Relaxed structures from a DFT study of CH3CH2CH2 adsorbed on Co/Si-terminated CoSi2(110)

They can include metastable forms and reference structures, such as a clean host or a free molecule. Learned potentials proposed many of the starting structures, and made any amorphous part.

A slab (C3Co30H7Si60), relaxed in rev-vdW-DF2 with the first 54 atoms held:
100
Lattice="11.3475 0 0 -3.7825 10.6985 0 0 0 25" pbc="T T F"
Co 0 0 6
Si 6.935 0.446 6
Si 9.456 1.337 6
Co 5.043 1.783 6
Si 0.63 2.229 6
Si 3.152 3.12 6
Co -1.261 3.566 6
Si 5.674 4.012 6
Si 8.195 4.904 6
Co 3.783 5.349 6
Si -0.63 5.795 6
Si 1.891 6.687 6
Co -2.522 7.132 6
Si 4.413 7.578 6
Si 6.935 8.47 6
Co 2.522 8.915 6
Si -1.891 9.361 6
Si 0.63 10.253 6
Si 1.261 0.446 7.891
Co 8.195 0.892 7.891
Si 3.783 1.337 7.891
Si 6.304 2.229 7.891
Co 1.891 2.675 7.891
Si 8.826 3.12 7.891
Si 0 4.012 7.891
Co 6.935 4.458 7.891
Si 2.522 4.904 7.891
Si 5.043 5.795 7.891
Co 0.63 6.241 7.891
Si 7.565 6.687 7.891
Si -1.261 7.578 7.891
Co 5.674 8.024 7.891
Si 1.261 8.47 7.891
Si 3.782 9.361 7.891
Co -0.63 9.807 7.891
Si 6.304 10.253 7.891
Co 0 0 9.783
Si 6.935 0.446 9.783
Si 9.456 1.337 9.783
Co 5.043 1.783 9.783
Si 0.63 2.229 9.783
Si 3.152 3.12 9.783
Co -1.261 3.566 9.783
Si 5.674 4.012 9.783
Si 8.195 4.904 9.783
Co 3.783 5.349 9.783
Si -0.63 5.795 9.783
Si 1.891 6.687 9.783
Co -2.522 7.132 9.783
Si 4.413 7.578 9.783
Si 6.935 8.47 9.783
Co 2.522 8.915 9.783
Si -1.891 9.361 9.783
Si 0.63 10.253 9.783
Co 8.224 0.902 11.596
Co 6.937 4.439 11.627
Si 5.066 5.804 11.649
Co 5.646 8.033 11.619
Co -0.642 9.8 11.595
Si 1.252 0.426 11.705
Si 3.807 1.309 11.703
Si 6.318 2.199 11.689
Co 1.912 2.659 11.661
Si 8.845 3.124 11.692
Si 0.024 4.003 11.675
Si 2.532 4.901 11.713
Si 7.539 6.687 11.678
Si -1.291 7.596 11.69
Si 1.269 8.502 11.747
Si 3.771 9.393 11.704
Si 6.32 10.251 11.704
Co 0.66 6.265 11.758
Si -0.798 5.761 13.388
Si 0.62 2.215 13.519
Si 3.272 3.094 13.522
Co -1.255 3.558 13.545
Co 3.884 5.339 13.485
Co 8.744 7.145 13.548
Si 7.175 0.578 13.625
Si 9.467 1.317 13.567
Co 5.126 1.628 13.571
Si 5.708 3.91 13.551
Si 8.143 4.882 13.566
Si 1.992 6.789 13.643
Si 4.388 7.64 13.561
Si 6.813 8.45 13.577
Co 2.51 9.151 13.585
Si -1.859 9.356 13.564
Si 0.433 10.196 13.598
Co 7.573 10.663 13.57
C 1.407 6.579 15.477
H 1.264 5.493 15.625
H 0.416 7.057 15.59
H 2.733 9.101 15.601
H 3.394 6.766 16.341
C 2.373 7.144 16.524
C 2.38 8.663 16.574
H 1.378 9.075 16.764
H 3.079 9.053 17.328
H 2.081 6.758 17.517

A slab (C3Co30H7Si60), relaxed in rev-vdW-DF2 with the first 54 atoms held:
100
Lattice="11.3475 0 0 -3.7825 10.6985 0 0 0 25" pbc="T T F"
Co 0 0 6
Si 6.935 0.446 6
Si 9.456 1.337 6
Co 5.043 1.783 6
Si 0.63 2.229 6
Si 3.152 3.12 6
Co -1.261 3.566 6
Si 5.674 4.012 6
Si 8.195 4.904 6
Co 3.783 5.349 6
Si -0.63 5.795 6
Si 1.891 6.687 6
Co -2.522 7.132 6
Si 4.413 7.578 6
Si 6.935 8.47 6
Co 2.522 8.915 6
Si -1.891 9.361 6
Si 0.63 10.253 6
Si 1.261 0.446 7.891
Co 8.195 0.892 7.891
Si 3.783 1.337 7.891
Si 6.304 2.229 7.891
Co 1.891 2.675 7.891
Si 8.826 3.12 7.891
Si 0 4.012 7.891
Co 6.935 4.458 7.891
Si 2.522 4.904 7.891
Si 5.043 5.795 7.891
Co 0.63 6.241 7.891
Si 7.565 6.687 7.891
Si -1.261 7.578 7.891
Co 5.674 8.024 7.891
Si 1.261 8.47 7.891
Si 3.782 9.361 7.891
Co -0.63 9.807 7.891
Si 6.304 10.253 7.891
Co 0 0 9.783
Si 6.935 0.446 9.783
Si 9.456 1.337 9.783
Co 5.043 1.783 9.783
Si 0.63 2.229 9.783
Si 3.152 3.12 9.783
Co -1.261 3.566 9.783
Si 5.674 4.012 9.783
Si 8.195 4.904 9.783
Co 3.783 5.349 9.783
Si -0.63 5.795 9.783
Si 1.891 6.687 9.783
Co -2.522 7.132 9.783
Si 4.413 7.578 9.783
Si 6.935 8.47 9.783
Co 2.522 8.915 9.783
Si -1.891 9.361 9.783
Si 0.63 10.253 9.783
Co 1.878 2.682 11.627
Co 0.618 6.247 11.621
Co 5.675 8.028 11.602
Co -0.603 9.795 11.621
Si 1.276 0.433 11.685
Co 8.177 0.876 11.747
Si 3.765 1.33 11.662
Si 6.298 2.258 11.67
Si 8.825 3.13 11.683
Si -0.013 4.021 11.692
Co 6.936 4.479 11.651
Si 2.518 4.919 11.693
Si 5.024 5.797 11.692
Si 7.576 6.712 11.708
Si -1.276 7.582 11.702
Si 1.301 8.461 11.738
Si 3.761 9.342 11.732
Si 6.329 10.235 11.698
Si 9.585 1.376 13.443
Co 5.002 1.784 13.492
Si 3.133 3.143 13.53
Si 5.626 4.002 13.518
Si 8.209 4.923 13.519
Si 4.528 7.54 13.521
Si 6.843 0.416 13.574
Si 0.664 2.234 13.552
Co -1.251 3.59 13.559
Co 3.75 5.38 13.572
Si -0.618 5.836 13.556
Si 1.79 6.638 13.57
Co -2.527 7.173 13.577
Si 6.872 8.452 13.573
Si -1.795 9.384 13.565
Si 0.613 10.225 13.564
Co -3.731 10.673 13.561
Co 2.552 8.797 13.656
H 3.064 9.188 15.346
C 3.471 10.267 15.274
H 4.559 10.137 15.389
H 7.27 2.314 15.938
H 5.569 0.479 16.299
C 6.642 0.297 16.483
C 7.355 1.612 16.783
H 8.428 1.448 16.973
H 2.917 10.331 17.363
H 6.925 2.1 17.669

A slab (C3Co30H7Si60), relaxed in rev-vdW-DF2 with the first 54 atoms held:
100
Lattice="11.3475 0 0 -3.7825 10.6985 0 0 0 25" pbc="T T F"
Co 0 0 6
Si 6.935 0.446 6
Si 9.456 1.337 6
Co 5.043 1.783 6
Si 0.63 2.229 6
Si 3.152 3.12 6
Co -1.261 3.566 6
Si 5.674 4.012 6
Si 8.195 4.904 6
Co 3.783 5.349 6
Si -0.63 5.795 6
Si 1.891 6.687 6
Co -2.522 7.132 6
Si 4.413 7.578 6
Si 6.935 8.47 6
Co 2.522 8.915 6
Si -1.891 9.361 6
Si 0.63 10.253 6
Si 1.261 0.446 7.891
Co 8.195 0.892 7.891
Si 3.783 1.337 7.891
Si 6.304 2.229 7.891
Co 1.891 2.675 7.891
Si 8.826 3.12 7.891
Si 0 4.012 7.891
Co 6.935 4.458 7.891
Si 2.522 4.904 7.891
Si 5.043 5.795 7.891
Co 0.63 6.241 7.891
Si 7.565 6.687 7.891
Si -1.261 7.578 7.891
Co 5.674 8.024 7.891
Si 1.261 8.47 7.891
Si 3.782 9.361 7.891
Co -0.63 9.807 7.891
Si 6.304 10.253 7.891
Co 0 0 9.783
Si 6.935 0.446 9.783
Si 9.456 1.337 9.783
Co 5.043 1.783 9.783
Si 0.63 2.229 9.783
Si 3.152 3.12 9.783
Co -1.261 3.566 9.783
Si 5.674 4.012 9.783
Si 8.195 4.904 9.783
Co 3.783 5.349 9.783
Si -0.63 5.795 9.783
Si 1.891 6.687 9.783
Co -2.522 7.132 9.783
Si 4.413 7.578 9.783
Si 6.935 8.47 9.783
Co 2.522 8.915 9.783
Si -1.891 9.361 9.783
Si 0.63 10.253 9.783
Co 1.862 2.664 11.596
Co 6.947 4.465 11.595
Co 0.658 6.231 11.618
Si 1.238 8.461 11.649
Co -0.633 9.825 11.626
Si 1.242 0.442 11.692
Co 8.175 0.907 11.662
Si 3.768 1.367 11.688
Si 6.28 2.257 11.702
Si 8.835 3.14 11.705
Si -0.016 4.014 11.704
Si 2.533 4.872 11.703
Si 5.035 5.763 11.747
Si 7.595 6.669 11.69
Si -1.234 7.578 11.679
Si 3.773 9.364 11.712
Si 6.28 10.262 11.676
Co 5.644 7.999 11.759
Si 7.103 8.504 13.387
Co 11.342 0.008 13.545
Si 6.814 0.472 13.521
Si 9.467 1.352 13.52
Co -2.44 7.119 13.549
Co 2.42 8.926 13.483
Co 4.96 1.938 13.57
Si 0.619 2.249 13.566
Si 2.91 2.987 13.626
Co -1.27 3.603 13.57
Si 5.872 4.068 13.598
Si 8.163 4.908 13.564
Co 3.794 5.113 13.584
Si -0.507 5.815 13.578
Si 1.916 6.624 13.562
Si 4.311 7.475 13.643
Si -1.839 9.382 13.566
Si 0.596 10.354 13.55
C 4.899 7.683 15.476
H 3.573 5.155 15.604
H 5.893 7.209 15.585
H 5.039 8.769 15.628
H 2.915 7.488 16.343
C 3.938 7.112 16.524
C 3.936 5.593 16.572
H 4.941 5.184 16.751
H 3.247 5.2 17.335
H 4.231 7.498 17.517

A slab (C3Co30H7Si60), relaxed in rev-vdW-DF2 with the first 54 atoms held:
100
Lattice="11.3475 0 0 -3.7825 10.6985 0 0 0 25" pbc="T T F"
Co 0 0 6
Si 6.935 0.446 6
Si 9.456 1.337 6
Co 5.043 1.783 6
Si 0.63 2.229 6
Si 3.152 3.12 6
Co -1.261 3.566 6
Si 5.674 4.012 6
Si 8.195 4.904 6
Co 3.783 5.349 6
Si -0.63 5.795 6
Si 1.891 6.687 6
Co -2.522 7.132 6
Si 4.413 7.578 6
Si 6.935 8.47 6
Co 2.522 8.915 6
Si -1.891 9.361 6
Si 0.63 10.253 6
Si 1.261 0.446 7.891
Co 8.195 0.892 7.891
Si 3.783 1.337 7.891
Si 6.304 2.229 7.891
Co 1.891 2.675 7.891
Si 8.826 3.12 7.891
Si 0 4.012 7.891
Co 6.935 4.458 7.891
Si 2.522 4.904 7.891
Si 5.043 5.795 7.891
Co 0.63 6.241 7.891
Si 7.565 6.687 7.891
Si -1.261 7.578 7.891
Co 5.674 8.024 7.891
Si 1.261 8.47 7.891
Si 3.782 9.361 7.891
Co -0.63 9.807 7.891
Si 6.304 10.253 7.891
Co 0 0 9.783
Si 6.935 0.446 9.783
Si 9.456 1.337 9.783
Co 5.043 1.783 9.783
Si 0.63 2.229 9.783
Si 3.152 3.12 9.783
Co -1.261 3.566 9.783
Si 5.674 4.012 9.783
Si 8.195 4.904 9.783
Co 3.783 5.349 9.783
Si -0.63 5.795 9.783
Si 1.891 6.687 9.783
Co -2.522 7.132 9.783
Si 4.413 7.578 9.783
Si 6.935 8.47 9.783
Co 2.522 8.915 9.783
Si -1.891 9.361 9.783
Si 0.63 10.253 9.783
Co 8.172 0.906 11.618
Co 1.888 2.673 11.604
Co 6.945 4.457 11.621
Co 0.638 6.226 11.641
Co 5.679 8.016 11.626
Si 1.235 0.466 11.695
Si 3.802 1.359 11.737
Si 6.271 2.244 11.727
Si 8.841 3.122 11.7
Si -0.01 3.995 11.706
Si 2.542 4.902 11.699
Si 5.042 5.781 11.697
Si 7.577 6.683 11.693
Si -1.255 7.562 11.681
Si 1.272 8.444 11.684
Si 3.793 9.368 11.676
Co -0.618 9.819 11.735
Si 6.287 10.261 11.683
Si -2.028 9.316 13.426
Si 6.952 0.49 13.54
Si 3.036 3.146 13.532
Si -0.615 5.792 13.534
Si 1.921 6.683 13.537
Si 4.438 7.55 13.541
Co 2.559 8.921 13.52
Co 11.294 0.017 13.556
Si 9.375 1.326 13.56
Co 5.033 1.913 13.646
Si 0.682 2.241 13.569
Co 10.092 3.542 13.574
Si 5.784 4.075 13.577
Si 8.183 4.867 13.554
Co 3.815 5.313 13.577
Co 8.824 7.106 13.559
Si 6.895 8.454 13.56
Si 0.713 10.285 13.55
C 4 0.291 15.288
H 2.932 0.561 15.28
H 4.559 1.264 15.476
H 2.337 9.047 15.786
H -0.097 9.155 16.37
C 0.525 10.061 16.479
C 1.985 9.662 16.644
H 2.648 10.538 16.706
H 0.183 10.565 17.4
H 2.129 9.051 17.547

A slab (C3Co30H7Si60), relaxed in rev-vdW-DF2 with the first 54 atoms held:
100
Lattice="11.3475 0 0 -3.7825 10.6985 0 0 0 25" pbc="T T F"
Co 0 0 6
Si 6.935 0.446 6
Si 9.456 1.337 6
Co 5.043 1.783 6
Si 0.63 2.229 6
Si 3.152 3.12 6
Co -1.261 3.566 6
Si 5.674 4.012 6
Si 8.195 4.904 6
Co 3.783 5.349 6
Si -0.63 5.795 6
Si 1.891 6.687 6
Co -2.522 7.132 6
Si 4.413 7.578 6
Si 6.935 8.47 6
Co 2.522 8.915 6
Si -1.891 9.361 6
Si 0.63 10.253 6
Si 1.261 0.446 7.891
Co 8.195 0.892 7.891
Si 3.783 1.337 7.891
Si 6.304 2.229 7.891
Co 1.891 2.675 7.891
Si 8.826 3.12 7.891
Si 0 4.012 7.891
Co 6.935 4.458 7.891
Si 2.522 4.904 7.891
Si 5.043 5.795 7.891
Co 0.63 6.241 7.891
Si 7.565 6.687 7.891
Si -1.261 7.578 7.891
Co 5.674 8.024 7.891
Si 1.261 8.47 7.891
Si 3.782 9.361 7.891
Co -0.63 9.807 7.891
Si 6.304 10.253 7.891
Co 0 0 9.783
Si 6.935 0.446 9.783
Si 9.456 1.337 9.783
Co 5.043 1.783 9.783
Si 0.63 2.229 9.783
Si 3.152 3.12 9.783
Co -1.261 3.566 9.783
Si 5.674 4.012 9.783
Si 8.195 4.904 9.783
Co 3.783 5.349 9.783
Si -0.63 5.795 9.783
Si 1.891 6.687 9.783
Co -2.522 7.132 9.783
Si 4.413 7.578 9.783
Si 6.935 8.47 9.783
Co 2.522 8.915 9.783
Si -1.891 9.361 9.783
Si 0.63 10.253 9.783
Co 8.22 0.886 11.626
Co 6.941 4.476 11.628
Co 0.604 6.252 11.639
Co 5.643 8.006 11.599
Co -0.607 9.815 11.596
Si 1.266 0.415 11.725
Si 3.814 1.324 11.693
Si 6.332 2.234 11.68
Si 8.82 3.115 11.679
Si -0.014 4.014 11.721
Si 2.492 4.917 11.677
Si 5.023 5.782 11.699
Si 7.552 6.715 11.688
Si -1.283 7.607 11.698
Si 1.273 8.479 11.705
Si 3.764 9.36 11.703
Si 6.297 10.214 11.671
Co 1.86 2.652 11.757
Si 3.311 3.155 13.392
Co 10.014 3.571 13.526
Si -0.728 5.856 13.528
Si 1.854 6.682 13.542
Co 7.583 10.405 13.521
Si 7.038 0.451 13.571
Si 9.505 1.226 13.567
Co 5.125 1.784 13.551
Si 0.529 2.083 13.641
Si 5.726 4.045 13.569
Si 8.172 5.012 13.551
Co 3.761 5.356 13.551
Co 8.736 7.307 13.567
Si 4.393 7.59 13.559
Co 2.51 8.933 13.569
Si -1.676 9.425 13.607
Si 0.614 10.266 13.559
Si 6.67 8.316 13.663
H 2.162 1.714 15.503
C 1.109 2.044 15.49
H -1.143 3.733 15.649
H 1.375 4.188 15.76
H 0.528 1.225 15.955
C 0.915 3.336 16.293
C -0.548 3.635 16.589
H -0.677 4.583 17.131
H 10.327 2.825 17.167
H 1.462 3.244 17.248
